Relaxed structures from a DFT study of these cases:
- an O vacancy with added N near the interface of amorphous SiO2 on amorphous InGaZnO4 (model 2)
- an O vacancy near the interface of amorphous SiO2 on amorphous InGaZnO4 (model 2)

They can include metastable forms and reference structures, such as a clean host or a free molecule. Learned potentials proposed many of the starting structures, and made any amorphous part.

A periodic cell (Ga20In20NO149Si35Zn20, charge -1), relaxed in HSE06:
245
Lattice="11 0 0 0 11 0 0 0 26.7144" pbc="T T T"
O 6.993 1.319 0.051
In 8.341 5.673 0.086
In 0.003 8.964 0.07
O 3.56 9.028 0.137
O 7.33 3.796 0.523
Zn 10.728 3.52 0.621
O 6.702 6.838 0.732
O 9.617 10.472 0.839
O 6.805 9.405 0.945
Zn 5.944 0.106 1.062
Ga 2.59 10.513 1.065
Zn 2.68 7.558 1.258
O 9.793 7.834 1.369
Zn 10.707 0.877 1.68
Zn 2.387 2.642 1.687
O 3.97 6.247 1.732
O 4.229 0.042 1.802
O 1.452 9.213 1.779
O 1.058 4.156 2.034
O 1.638 0.91 2.114
O 9.025 5.342 2.091
O 9.762 2.552 2.19
In 8.538 9.234 2.293
Zn 10.713 6.511 2.383
In 5.728 6.658 2.615
In 7.941 3.435 2.663
O 3.581 3.374 2.928
O 1.5 6.87 2.933
In 2.827 5.26 3.234
O 6.605 2.01 3.334
O 7.452 7.652 3.462
Ga 4.523 10.296 3.508
Ga 1.605 8.611 3.625
O 8.901 10.805 3.553
In 0.018 3.513 3.728
O 6.754 5.08 3.66
O 3.499 8.791 3.704
O 6.319 10.228 3.733
Ga 8.494 6.007 3.854
Zn 4.821 2.436 4.028
Zn 1.895 0.791 4.108
Ga 7.38 0.666 4.391
O 4.44 6.31 4.435
O 10.063 6.788 4.421
O 3.804 0.678 4.493
O 9.173 4.16 4.456
O 0.907 10.043 4.576
O 0.452 1.839 4.741
Zn 10.183 0.294 4.982
O 1.577 4.692 5.096
Zn 6.834 8.722 5.094
Ga 5.738 5.184 5.339
O 1.76 7.827 5.538
Ga 3.69 7.766 5.459
O 8.629 1.398 5.599
O 4.569 3.714 5.579
O 4.99 9.073 5.949
In 0.264 6.335 6.079
O 6.636 6.75 6.146
O 6.139 1.011 6.225
Ga 2.788 3.701 6.179
O 8.183 9.596 6.16
In 9.06 3.271 6.414
O 7.057 4.252 6.415
Ga 1.06 9.535 6.446
In 4.236 0.191 6.536
O 2.608 1.887 6.607
O 10.985 0.028 6.876
O 3.938 6.767 7.05
O 9.555 5.345 7.126
Zn 7.852 0.397 7.224
Zn 6.175 2.715 7.267
Ga 7.733 5.812 7.33
O 2.669 9.917 7.265
Ga 0.909 1.529 7.357
O 10.841 8.383 7.444
O 10.879 3.045 7.463
Zn 5.555 7.812 7.469
Ga 9.023 8.862 7.57
O 2.813 4.222 7.935
O 8.061 2.279 8.123
O 1.036 6.162 8.165
Ga 2.95 6.038 8.385
O 8.198 7.419 8.36
O 4.443 0.589 8.626
Zn 10.956 4.577 8.632
Zn 3.279 2.502 8.805
O 8.367 10.143 8.797
O 5.393 3.086 8.993
O 1.598 1.443 9.101
O 7.17 5.27 9.075
O 5.41 8.724 9.087
Ga 0.618 7.848 9.208
In 3.543 9.71 9.158
O 2.538 7.767 9.564
Ga 8.589 2.723 9.803
O 4.162 5.806 9.829
Ga 8.68 6.207 9.821
Ga 5.623 4.67 9.907
Zn 9.824 10.602 10.01
O 9.467 4.412 10.15
O 0.466 9.578 10.063
O 10.3 7.09 10.242
O 9.909 1.528 10.263
In 7.048 9.01 10.265
In 5.266 1.374 10.398
Ga 0.659 1.999 10.531
O 3.68 2.656 10.818
O 1.02 3.797 10.91
O 7.329 2.188 11.095
O 3.465 10.554 11.058
Ga 3.669 7.093 11.152
O 7.846 7.169 11.18
O 6.09 10.663 11.305
O 8.714 9.761 11.529
Ga 2.731 3.9 11.668
O 5.905 4.766 11.746
In 1.552 10.113 11.739
Zn 10.552 4.688 11.913
O 5.254 7.867 11.922
O 0.91 1.101 12.113
O 2.963 5.675 12.248
In 9.632 7.966 12.233
O 2.669 8.264 12.295
In 7.647 0.443 12.395
Zn 6.893 3.405 12.674
In 4.382 9.657 12.739
O 10.734 6.32 12.849
In 6.659 6.442 12.759
Zn 1.427 7.046 13.169
O 0.277 9.067 13.303
O 2.63 3.409 13.449
O 6.193 1.828 13.495
O 10.335 3.455 13.627
O 8.064 4.721 13.566
O 8.139 7.579 13.837
O 2.414 10.493 13.802
O 8.931 0.68 13.885
In 0.965 2.116 13.877
O 5.542 10.472 14.203
In 3.461 5.091 14.255
O 5.277 6.203 14.433
Si 1.115 9.854 14.479
Si 9.167 4.079 14.588
Si 5.606 0.982 14.753
O 0.143 0.053 15.013
O 2.163 6.497 15.08
O 4.167 1.559 15.243
Si 9.507 10.953 15.164
Si 8.153 8.086 15.366
O 8.972 9.46 15.376
O 8.31 3.006 15.457
O 4.021 8.22 15.634
O 1.636 2.453 15.73
Si 5.292 7.223 15.723
O 1.431 8.909 15.748
O 9.855 4.991 15.768
O 6.592 8.135 15.823
O 6.59 1.127 16.05
Si 2.511 7.76 16.045
Si 3.159 2.42 16.134
O 3.855 3.997 16.166
O 9.171 0.753 16.519
Si 7.975 1.828 16.497
O 8.839 7.196 16.51
O 5.086 6.217 16.977
Si 9.391 5.809 17.085
Si 4.644 4.737 17.431
O 2.53 7.495 17.625
O 3.167 1.961 17.673
O 5.915 3.881 17.839
O 8.243 5.033 17.918
O 7.949 2.39 18.012
O 10.543 6.158 18.168
O 0.77 0.773 18.424
Si 7.388 3.807 18.509
O 3.65 4.811 18.675
Si 2.039 1.76 18.799
Si 2.576 7.897 19.186
O 1.415 3.159 19.304
O 9.894 9.768 19.268
O 2.993 9.433 19.439
Si 10.881 0.042 19.577
Si 10.858 6.532 19.717
O 1.136 7.508 19.778
O 2.926 1.053 19.959
O 3.652 7.031 20.004
O 7.341 3.849 20.115
Si 3.8 5.442 20.164
O 9.951 1.126 20.36
O 9.707 7.422 20.446
O 0.129 5.133 20.505
Si 2.587 10.58 20.517
Si 9.317 8.985 20.612
O 0.991 10.499 20.637
Si 1.262 3.983 20.688
O 5.251 5.236 20.763
O 2.652 4.742 21.047
O 7.73 9.044 20.977
Si 6.489 4.42 21.368
Si 9.414 0.584 21.798
O 0.982 2.886 21.835
O 9.848 9.977 21.836
O 7.795 0.526 21.894
O 3.245 10.437 21.953
O 5.875 3.205 22.228
O 7.361 5.422 22.244
Si 7.283 10 22.242
O 5.697 9.843 22.332
O 10.035 1.516 22.95
Si 4.435 10.572 23.013
Si 0.447 2.275 23.227
O 4.896 1.07 23.365
O 9.64 5.038 23.417
O 8.732 7.402 23.356
Si 8.243 5.86 23.523
Si 5.333 2.594 23.6
O 7.896 9.755 23.735
O 1.367 1.237 24.065
O 3.991 3.335 24.17
O 0.412 3.481 24.276
O 0.989 5.977 24.287
Si 8.869 8.628 24.403
O 3.922 9.877 24.359
Si 10.779 4.925 24.532
O 6.503 2.769 24.717
O 3.261 7.33 24.786
O 10.327 9.077 24.838
O 7.527 5.586 24.909
Si 2.111 6.355 25.39
Si 4.037 8.633 25.372
O 5.617 8.302 25.457
Si 1.177 1.285 25.706
Si 3.511 3.5 25.704
O 8.171 8.144 25.806
O 2.835 4.952 25.894
O 10.228 4.991 26.068
O 1.598 10.809 26.239
O 2.418 2.373 26.251
Si 6.414 2.813 26.343
N 10.732 1.796 26.395
Zn 8.974 0.974 26.463
O 4.822 3.136 26.634
O 1.358 7.135 26.582
Si 6.753 8.201 26.573

A periodic cell (Ga20In20NO149Si35Zn20, charge -1), relaxed in HSE06:
245
Lattice="11 0 0 0 11 0 0 0 26.7144" pbc="T T T"
O 6.527 1.341 0.101
In 8.337 5.585 0.107
O 3.592 8.99 0.117
In 10.957 8.776 0.201
Zn 10.697 3.421 0.545
O 7.394 3.722 0.518
O 6.702 6.753 0.725
O 9.716 10.361 0.813
O 6.725 9.303 0.962
Zn 5.791 10.97 0.993
Ga 2.578 10.513 1.072
Zn 2.708 7.542 1.228
O 9.687 7.705 1.401
Zn 10.645 0.865 1.598
Zn 2.383 2.644 1.654
O 3.947 6.208 1.732
O 1.455 9.184 1.751
O 4.165 10.942 1.899
O 1.036 4.143 2.002
O 1.6 0.913 2.073
O 9.784 2.522 2.127
O 9.011 5.256 2.11
In 8.46 9.194 2.291
Zn 10.675 6.405 2.437
In 7.93 3.336 2.621
In 5.714 6.592 2.615
O 1.472 6.846 2.889
O 3.545 3.33 2.954
In 2.799 5.226 3.236
O 6.601 1.987 3.412
O 7.43 7.587 3.466
O 8.894 10.774 3.507
Ga 1.595 8.564 3.624
Ga 4.518 10.221 3.579
In 0.007 3.455 3.688
O 6.73 5.017 3.661
O 3.481 8.716 3.72
O 6.322 10.162 3.77
Ga 8.461 5.918 3.86
Zn 4.8 2.388 4.038
Zn 1.887 0.76 4.058
Ga 7.376 0.609 4.395
O 9.158 4.068 4.441
O 4.418 6.25 4.44
O 10.036 6.703 4.426
O 3.782 0.628 4.522
O 0.899 10.001 4.56
O 0.448 1.799 4.724
Zn 10.184 0.25 4.958
O 1.566 4.659 5.097
Zn 6.823 8.65 5.113
Ga 5.724 5.126 5.34
Ga 3.671 7.71 5.465
O 1.733 7.778 5.534
O 8.627 1.319 5.61
O 4.555 3.662 5.602
O 4.966 9.027 5.948
In 0.25 6.282 6.086
Ga 2.772 3.665 6.185
O 6.61 6.699 6.156
O 8.182 9.54 6.153
O 6.124 0.961 6.266
In 9.05 3.211 6.402
O 7.052 4.206 6.417
Ga 1.052 9.496 6.441
In 4.212 0.167 6.559
O 2.593 1.855 6.632
O 10.982 10.989 6.867
O 9.546 5.295 7.117
O 3.913 6.733 7.064
Zn 7.832 0.347 7.232
Zn 6.162 2.677 7.278
Ga 7.723 5.764 7.33
O 2.654 9.876 7.277
Ga 0.896 1.486 7.371
O 10.863 3.001 7.465
Zn 5.532 7.775 7.476
O 10.837 8.351 7.454
Ga 9.019 8.821 7.57
O 2.79 4.189 7.944
O 8.053 2.244 8.126
O 1.02 6.131 8.181
O 8.198 7.372 8.348
Ga 2.931 6 8.4
O 4.414 0.566 8.648
Zn 10.937 4.541 8.622
Zn 3.258 2.47 8.815
O 8.36 10.103 8.798
O 5.379 3.062 9.003
O 1.575 1.411 9.12
O 7.16 5.238 9.082
O 5.401 8.704 9.088
Ga 0.608 7.824 9.216
In 3.529 9.682 9.172
O 2.526 7.745 9.582
Ga 8.58 2.706 9.8
O 4.146 5.782 9.842
Ga 8.668 6.187 9.821
Ga 5.609 4.647 9.915
Zn 9.817 10.583 10.006
O 9.463 4.394 10.149
O 0.455 9.555 10.08
O 9.893 1.508 10.282
O 10.287 7.072 10.251
In 7.03 9.001 10.276
In 5.251 1.359 10.409
Ga 0.643 1.985 10.549
O 3.665 2.639 10.83
O 1.015 3.78 10.926
O 7.32 2.183 11.096
O 3.462 10.535 11.073
Ga 3.657 7.082 11.162
O 7.836 7.16 11.175
O 6.087 10.656 11.318
O 8.707 9.755 11.534
Ga 2.726 3.889 11.681
In 1.546 10.106 11.748
O 5.892 4.758 11.755
Zn 10.551 4.689 11.91
O 5.244 7.862 11.926
O 0.905 1.092 12.133
In 9.629 7.961 12.226
O 2.951 5.667 12.259
O 2.664 8.255 12.315
In 7.657 0.445 12.391
Zn 6.897 3.403 12.673
In 6.654 6.437 12.756
In 4.377 9.651 12.76
O 10.728 6.317 12.857
Zn 1.417 7.045 13.187
O 0.268 9.068 13.315
O 6.202 1.828 13.501
O 2.635 3.405 13.466
O 10.343 3.458 13.635
O 8.071 4.726 13.555
O 8.132 7.591 13.828
O 2.412 10.49 13.815
O 8.936 0.718 13.882
In 0.97 2.117 13.894
O 5.546 10.475 14.218
In 3.459 5.096 14.263
O 5.277 6.208 14.433
Si 1.108 9.857 14.487
Si 9.175 4.095 14.584
Si 5.617 0.988 14.76
O 0.14 0.062 15.02
O 2.164 6.499 15.105
O 4.177 1.565 15.246
Si 9.502 10.983 15.162
Si 8.147 8.112 15.351
O 8.945 9.497 15.361
O 8.313 3.041 15.473
O 4.02 8.234 15.616
O 1.651 2.457 15.749
O 9.869 5.024 15.746
Si 5.291 7.237 15.714
O 6.589 8.148 15.818
O 1.422 8.913 15.758
O 6.597 1.152 16.061
Si 3.177 2.427 16.143
Si 2.515 7.776 16.051
O 3.873 4.005 16.177
O 9.176 0.784 16.522
Si 7.979 1.86 16.51
O 8.852 7.235 16.493
O 5.088 6.239 16.975
Si 9.409 5.848 17.059
Si 4.655 4.76 17.436
O 2.559 7.547 17.638
O 3.201 1.966 17.683
O 5.93 3.92 17.867
O 8.264 5.071 17.892
O 7.958 2.428 18.026
O 10.563 6.204 18.139
O 0.788 0.809 18.419
Si 7.413 3.858 18.513
O 3.658 4.848 18.676
Si 2.06 1.791 18.799
Si 2.588 7.945 19.199
O 1.437 3.206 19.266
O 9.897 9.819 19.252
O 3.019 9.474 19.479
Si 10.897 0.079 19.565
Si 10.866 6.58 19.688
O 1.134 7.569 19.767
O 2.917 1.093 19.988
O 3.648 7.066 20.022
O 7.399 3.955 20.119
Si 3.812 5.479 20.164
O 9.988 1.158 20.381
O 9.697 7.458 20.413
O 0.144 5.182 20.473
Si 2.584 10.618 20.549
Si 1.274 4.028 20.649
Si 9.318 9.022 20.582
O 0.987 10.514 20.631
O 5.267 5.285 20.756
O 7.724 9.117 20.913
O 2.662 4.773 21.041
Si 6.537 4.526 21.368
Si 9.481 0.595 21.817
O 0.966 2.919 21.774
O 9.851 9.972 21.841
O 7.863 0.588 21.92
O 3.178 10.488 22.017
O 5.978 3.302 22.242
O 7.368 5.591 22.228
O 5.658 10.032 22.152
Si 7.248 10.083 22.153
O 10.168 1.448 23
Si 4.442 10.692 22.986
Si 0.549 2.312 23.2
O 4.857 1.207 23.303
O 9.598 4.994 23.397
O 8.907 7.439 23.432
Si 8.273 5.922 23.527
Si 5.366 2.702 23.596
O 7.738 9.717 23.664
O 1.588 1.359 23.99
O 4.037 3.502 24.121
O 0.482 3.541 24.22
O 0.868 6.092 24.226
Si 8.765 8.714 24.404
O 4.12 9.96 24.367
Si 10.757 4.934 24.499
O 3.129 7.517 24.631
O 6.5 2.825 24.737
O 7.548 5.676 24.909
O 10.115 9.469 24.919
Si 2.042 6.497 25.26
Si 4.048 8.673 25.328
O 5.578 8.15 25.438
Si 1.462 1.386 25.643
Zn 9.857 0.259 25.749
Si 3.571 3.738 25.652
O 2.808 5.147 25.768
O 8.133 8.197 25.805
O 10.234 4.95 26.044
O 1.967 10.941 26.122
O 2.538 2.568 26.223
N 10.943 1.724 26.282
Si 6.332 2.842 26.37
O 1.321 7.214 26.515
O 4.854 3.543 26.612
Si 6.707 8.115 26.569

A periodic cell (Ga20In20NO149Si35Zn20, charge +4, net moment 1 μB), relaxed in HSE06:
245
Lattice="11 0 0 0 11 0 0 0 26.7144" pbc="T T T"
O 4.606 3.135 0.035
O 3.873 9.081 0.069
O 6.493 1.161 0.351
Zn 5.372 10.545 0.515
O 7.136 3.655 0.584
O 6.715 6.732 0.682
O 6.833 9.306 0.76
Zn 8.282 1.018 1.012
Zn 10.448 4.017 1.037
Zn 2.826 7.709 1.207
Ga 2.445 10.712 1.248
O 9.896 8.23 1.481
O 9.442 2.483 1.723
Zn 2.259 2.74 1.735
O 3.957 6.286 1.714
O 1.535 9.224 1.757
O 4.134 0.042 1.873
O 9.046 5.386 1.965
O 1.509 1.031 2.157
O 0.937 4.186 2.216
In 8.262 9.126 2.348
Zn 10.661 6.745 2.418
O 8.965 0.001 2.534
Zn 10.6 1.049 2.576
In 5.733 6.603 2.562
In 7.833 3.455 2.69
O 1.489 6.953 2.932
O 3.398 3.447 3.05
In 2.812 5.394 3.247
O 6.499 2.132 3.511
O 7.415 7.608 3.473
Ga 4.595 10.325 3.524
O 6.763 5.095 3.662
Ga 1.638 8.667 3.653
Ga 8.511 5.947 3.822
O 3.535 8.838 3.762
O 6.441 10.258 3.822
Zn 4.681 2.517 4.053
In 0.157 3.734 4.085
Zn 1.896 0.913 4.448
O 0.119 1.722 4.366
O 9.14 4.058 4.362
O 4.463 6.329 4.424
O 10.08 6.683 4.392
O 3.878 0.675 4.566
O 0.857 10.084 4.605
Ga 7.049 0.831 4.662
Zn 10.031 0.01 5.244
O 1.578 4.797 5.204
Zn 6.911 8.679 5.205
Ga 5.723 5.228 5.377
Ga 3.72 7.788 5.472
O 1.777 7.864 5.545
O 8.6 1.286 5.555
O 4.562 3.734 5.677
O 8.587 9.475 5.858
O 5.061 9.073 5.987
Ga 2.777 3.73 6.234
In 0.221 6.441 6.202
O 6.641 6.799 6.185
O 6.156 1.027 6.344
O 2.322 1.916 6.277
In 9.009 3.282 6.405
O 7.056 4.29 6.39
Ga 1.113 9.517 6.492
In 4.301 0.095 6.59
O 0.022 0.007 6.95
O 9.55 5.334 6.994
O 3.924 6.715 7.023
Zn 6.095 2.846 7.304
Ga 7.787 5.86 7.33
O 2.708 9.92 7.284
Zn 7.873 0.538 7.4
Ga 0.871 1.542 7.43
O 10.856 3.063 7.395
Zn 5.503 7.755 7.545
O 10.914 8.364 7.478
Ga 9.09 8.89 7.523
O 2.741 4.194 7.989
O 8.023 2.378 8.108
O 1.013 6.145 8.258
Ga 2.931 6.059 8.41
O 8.375 7.411 8.353
O 4.392 0.688 8.617
O 8.376 10.179 8.644
Zn 0.126 4.455 8.754
Zn 3.298 2.563 8.924
O 5.371 3.151 9.034
O 1.64 1.469 9.089
O 7.164 5.355 9.051
O 5.395 8.818 9.052
In 3.519 9.78 9.221
Ga 0.641 7.858 9.298
O 2.542 7.81 9.545
Ga 8.56 2.736 9.825
O 4.188 5.875 9.8
Ga 5.644 4.739 9.925
Ga 8.691 6.215 9.867
Zn 9.717 10.609 10.014
O 9.923 1.54 10.116
O 9.434 4.418 10.146
O 0.378 9.582 10.103
In 5.248 1.435 10.45
O 10.357 7.067 10.416
Ga 0.656 1.966 10.53
In 6.845 8.941 10.462
O 0.98 3.81 10.777
O 3.653 2.697 10.875
O 7.311 2.184 11.092
O 3.401 10.628 11.082
Ga 3.697 7.114 11.16
O 7.851 7.163 11.214
O 5.991 10.704 11.317
O 8.58 9.798 11.486
Ga 2.66 3.948 11.669
O 5.915 4.803 11.738
In 1.501 10.138 11.755
Zn 10.448 4.493 11.913
O 5.3 7.935 11.884
O 0.837 1.115 12.121
O 2.945 5.713 12.229
O 2.69 8.303 12.249
In 9.539 8.108 12.296
In 7.49 0.436 12.506
O 10.782 6.322 12.54
Zn 6.876 3.427 12.679
In 6.668 6.42 12.825
In 4.302 9.702 12.797
Zn 1.484 7.086 13.156
O 0.267 8.98 13.309
O 2.472 3.47 13.423
O 6.126 1.893 13.495
O 8.071 4.726 13.538
O 10.313 3.479 13.616
O 8.919 0.644 13.844
O 2.358 10.47 13.79
In 0.918 2.087 13.931
O 8.194 7.53 13.857
O 5.572 10.535 14.148
In 3.405 5.065 14.297
O 5.218 6.207 14.391
Si 1.07 9.831 14.501
Si 9.134 4.08 14.609
Si 5.56 1.035 14.767
O 0.103 0.051 14.965
O 2.081 6.523 15.003
O 4.102 1.573 15.213
Si 9.465 10.938 15.155
O 8.976 9.426 15.341
O 8.309 2.984 15.447
Si 8.126 8.072 15.396
O 3.955 8.223 15.552
O 9.819 5.044 15.728
Si 5.238 7.24 15.685
O 6.538 8.159 15.713
O 1.607 2.466 15.753
O 1.375 8.904 15.767
O 6.554 1.153 16.039
Si 2.462 7.751 16.029
Si 3.128 2.423 16.169
O 3.808 4.01 16.173
O 9.13 0.726 16.501
Si 7.95 1.818 16.511
O 8.727 7.173 16.562
O 5.029 6.246 16.936
Si 9.389 5.811 17.106
Si 4.674 4.744 17.411
O 6.004 3.914 17.631
O 2.519 7.431 17.583
O 3.181 1.942 17.685
O 7.949 2.355 18.02
O 8.336 4.978 17.991
O 10.597 6.202 18.096
O 0.775 0.788 18.424
Si 7.382 3.781 18.481
O 3.797 4.747 18.733
Si 2.055 1.75 18.821
Si 2.596 7.878 19.143
O 9.897 9.774 19.234
O 1.452 3.163 19.305
O 2.983 9.427 19.342
Si 10.889 0.035 19.564
Si 10.879 6.534 19.667
O 1.176 7.478 19.77
O 3.714 7.042 19.93
O 2.932 1.032 19.981
O 7.155 3.769 20.061
Si 3.834 5.467 20.192
O 9.967 1.098 20.392
O 0.093 5.124 20.448
O 9.716 7.406 20.384
Si 2.591 10.532 20.466
Si 9.334 8.962 20.559
O 0.997 10.468 20.614
Si 1.264 4.029 20.65
O 7.751 9.015 20.941
O 2.622 4.822 21.028
O 5.21 5.272 20.952
Si 6.487 4.416 21.374
Si 9.464 0.513 21.82
O 9.876 9.903 21.828
O 0.995 2.973 21.852
O 3.257 10.306 21.896
O 7.856 0.465 22.01
O 7.538 5.413 22.051
Si 7.334 9.925 22.235
O 5.746 9.828 22.319
O 5.98 3.261 22.384
Si 4.452 10.538 22.92
O 10.148 1.409 22.978
Si 0.517 2.229 23.164
O 4.795 1.073 23.261
O 9.659 4.773 23.428
Si 8.341 5.734 23.392
O 9.01 7.217 23.379
Si 5.291 2.549 23.622
O 7.916 9.52 23.716
O 1.546 1.164 23.91
O 3.937 3.306 24.195
O 4.007 9.843 24.314
O 0.466 3.297 24.395
O 0.923 5.886 24.368
Si 8.972 8.488 24.364
Si 10.779 4.748 24.554
O 7.443 5.465 24.691
O 3.232 7.307 24.798
O 6.332 2.564 24.881
O 10.381 9.067 24.87
O 5.714 8.118 25.292
Si 4.152 8.562 25.26
Si 2.091 6.321 25.389
Si 1.412 1.146 25.503
Si 3.418 3.495 25.694
O 8.296 7.919 25.78
N 10.684 1.38 25.998
O 2.764 4.932 25.953
O 10.131 4.844 26.064
O 2.288 2.352 26.228
O 1.696 10.755 26.248
O 9.84 0.558 26.311
Si 6.83 8.039 26.432
Si 6.145 2.648 26.479
In 8.124 5.404 26.574
O 1.417 7.125 26.629
In 0.177 8.837 26.694

A periodic cell (Ga20In20O150Si35Zn20), relaxed in r2SCAN:
245
Lattice="11 0 0 0 11 0 0 0 26.7144" pbc="T T T"
O 3.721 9.024 0.172
O 10.275 0.268 0.278
O 6.725 1.343 0.3
O 7.141 3.849 0.558
O 6.671 6.878 0.722
O 6.935 9.476 0.739
Zn 5.654 10.854 0.749
Zn 8.531 1.019 0.945
Zn 10.501 4.062 0.99
Ga 2.596 10.55 1.145
Zn 2.651 7.592 1.228
O 9.804 8.318 1.453
O 9.498 2.569 1.717
Zn 2.308 2.656 1.729
O 3.887 6.226 1.666
O 1.488 9.223 1.762
O 4.221 0.045 1.872
O 9.079 5.476 1.952
O 1.666 0.915 2.11
O 1.015 4.141 2.146
Zn 10.718 0.984 2.378
Zn 10.583 6.847 2.408
In 8.252 9.222 2.491
In 5.632 6.655 2.583
In 7.825 3.454 2.657
O 8.942 0.124 2.773
O 1.424 6.925 2.912
O 3.49 3.404 2.973
In 2.765 5.319 3.222
O 6.502 2.079 3.436
O 7.359 7.616 3.502
Ga 4.604 10.253 3.532
O 6.708 5.084 3.615
Ga 1.609 8.656 3.632
O 3.525 8.778 3.699
Ga 8.457 5.984 3.824
O 6.455 10.215 3.772
Zn 4.711 2.464 4.03
In 0.119 3.73 4.009
O 0.181 1.705 4.228
Zn 1.94 0.887 4.315
O 9.1 4.121 4.35
O 4.398 6.28 4.427
O 9.998 6.802 4.415
O 3.884 0.638 4.52
Ga 7.125 0.797 4.583
O 0.844 10.087 4.581
Zn 10.108 0.157 5.074
O 1.6 4.762 5.165
Zn 6.854 8.646 5.228
Ga 5.698 5.166 5.333
O 8.631 1.319 5.522
Ga 3.68 7.747 5.465
O 1.759 7.867 5.518
O 4.568 3.657 5.66
O 5.002 9.058 5.957
O 8.405 9.575 5.962
In 0.213 6.413 6.141
Ga 2.771 3.669 6.202
O 6.587 6.749 6.156
O 6.171 0.978 6.282
O 2.35 1.836 6.277
In 9.009 3.271 6.387
O 7.037 4.246 6.382
Ga 1.05 9.529 6.462
In 4.254 0.115 6.563
O 10.95 0.024 6.907
O 3.909 6.707 7.037
O 9.524 5.332 7.108
Zn 7.906 0.437 7.305
Zn 6.109 2.758 7.286
Ga 7.714 5.818 7.327
O 2.647 9.916 7.276
Ga 0.874 1.514 7.423
O 10.88 3.055 7.357
O 10.855 8.35 7.435
Zn 5.494 7.744 7.533
Ga 9.034 8.857 7.524
O 2.782 4.136 7.964
O 8.041 2.298 8.091
O 1.032 6.127 8.207
O 8.178 7.438 8.34
Ga 2.933 5.986 8.4
O 4.384 0.649 8.61
Zn 10.964 4.528 8.642
O 8.364 10.145 8.725
Zn 3.321 2.518 8.907
O 5.399 3.077 9.033
O 1.638 1.456 9.094
O 7.17 5.264 9.066
O 5.383 8.789 9.054
Ga 0.639 7.835 9.235
In 3.487 9.737 9.197
O 2.554 7.754 9.565
Ga 8.579 2.72 9.796
O 4.174 5.795 9.812
Ga 8.694 6.196 9.813
Ga 5.637 4.666 9.936
O 0.51 9.603 10.009
Zn 9.827 10.573 9.98
O 9.932 1.513 10.132
O 9.474 4.399 10.136
O 10.294 7.107 10.244
In 7.013 8.954 10.289
In 5.252 1.343 10.458
Ga 0.655 2.001 10.527
O 3.671 2.647 10.873
O 1.013 3.81 10.859
O 7.347 2.167 11.096
Ga 3.68 7.093 11.143
O 3.471 10.618 11.081
O 7.851 7.13 11.182
O 6.087 10.622 11.325
O 8.729 9.748 11.484
Ga 2.706 3.913 11.677
In 1.542 10.123 11.749
O 5.884 4.744 11.768
Zn 10.55 4.677 11.914
O 5.281 7.867 11.881
O 0.861 1.1 12.105
O 2.96 5.688 12.24
In 9.636 7.955 12.248
O 2.681 8.275 12.287
In 7.652 0.412 12.408
Zn 6.896 3.386 12.68
In 6.667 6.419 12.779
In 4.381 9.649 12.76
O 10.746 6.301 12.857
Zn 1.439 7.039 13.157
O 0.28 9.066 13.306
O 2.577 3.415 13.45
O 6.172 1.813 13.479
O 8.055 4.73 13.547
O 10.317 3.449 13.604
O 8.142 7.587 13.839
O 2.418 10.503 13.808
O 8.963 0.684 13.87
In 0.937 2.095 13.898
O 5.556 10.457 14.221
In 3.458 5.082 14.259
O 5.271 6.215 14.432
Si 1.122 9.852 14.49
Si 9.155 4.079 14.574
Si 5.595 0.977 14.756
O 0.156 0.062 15.018
O 2.147 6.497 15.067
O 4.152 1.552 15.249
Si 9.518 10.953 15.162
O 8.286 3.003 15.429
Si 8.15 8.09 15.374
O 8.984 9.459 15.38
O 4.006 8.231 15.627
Si 5.283 7.238 15.724
O 1.617 2.449 15.753
O 9.841 4.984 15.757
O 6.584 8.151 15.821
O 1.418 8.909 15.762
O 6.587 1.121 16.045
Si 2.498 7.752 16.043
Si 3.145 2.415 16.148
O 3.837 3.997 16.166
O 9.18 0.762 16.51
Si 7.973 1.827 16.483
O 8.82 7.188 16.519
O 5.068 6.229 16.98
Si 9.387 5.799 17.083
Si 4.637 4.74 17.424
O 2.518 7.468 17.622
O 3.159 1.967 17.694
O 5.919 3.878 17.793
O 8.256 5.024 17.949
O 7.958 2.38 17.997
O 10.569 6.147 18.137
O 0.748 0.779 18.423
Si 7.378 3.788 18.494
O 3.652 4.792 18.68
Si 2.023 1.758 18.814
Si 2.564 7.889 19.18
O 9.863 9.762 19.244
O 1.39 3.15 19.337
O 2.971 9.432 19.421
Si 10.851 0.035 19.564
Si 10.847 6.527 19.692
O 1.124 7.506 19.785
O 2.897 1.047 19.988
O 3.651 7.031 19.997
O 7.275 3.759 20.098
Si 3.791 5.441 20.164
O 9.919 1.099 20.382
O 9.666 7.397 20.395
O 0.097 5.138 20.506
Si 2.554 10.56 20.515
Si 9.282 8.957 20.576
O 0.956 10.481 20.63
Si 1.24 4.004 20.701
O 5.233 5.22 20.785
O 7.693 9.017 20.949
O 2.633 4.759 21.053
Si 6.484 4.399 21.352
Si 9.408 0.523 21.818
O 9.827 9.91 21.83
O 0.948 2.957 21.898
O 7.791 0.474 21.968
O 3.195 10.38 21.961
O 7.451 5.427 22.099
Si 7.258 9.94 22.241
O 5.9 3.248 22.321
O 5.666 9.845 22.329
O 10.071 1.424 22.973
Si 4.396 10.563 23.001
Si 0.451 2.22 23.229
O 4.798 1.089 23.33
O 8.921 7.269 23.335
O 9.64 4.835 23.398
Si 8.296 5.766 23.423
Si 5.267 2.594 23.634
O 7.856 9.564 23.712
O 1.474 1.169 23.958
O 3.918 3.356 24.187
O 0.946 5.877 24.288
O 0.364 3.301 24.433
Si 8.932 8.526 24.353
O 3.93 9.869 24.374
Si 10.758 4.794 24.542
O 7.448 5.498 24.745
O 6.369 2.679 24.829
O 3.225 7.319 24.819
O 10.351 9.085 24.8
Si 2.041 6.355 25.39
O 5.664 8.257 25.359
Si 4.073 8.604 25.365
Si 1.353 1.123 25.578
Si 3.402 3.513 25.71
O 8.243 7.958 25.756
O 2.715 4.947 25.946
O 10.143 4.956 26.046
O 10.777 1.359 26.106
O 2.314 2.344 26.211
O 1.788 10.705 26.176
Si 6.232 2.8 26.442
Si 6.808 8.175 26.475
O 1.287 7.181 26.559
O 4.65 3.162 26.706
In 8.178 5.609 26.652
In 0.091 9.087 26.709
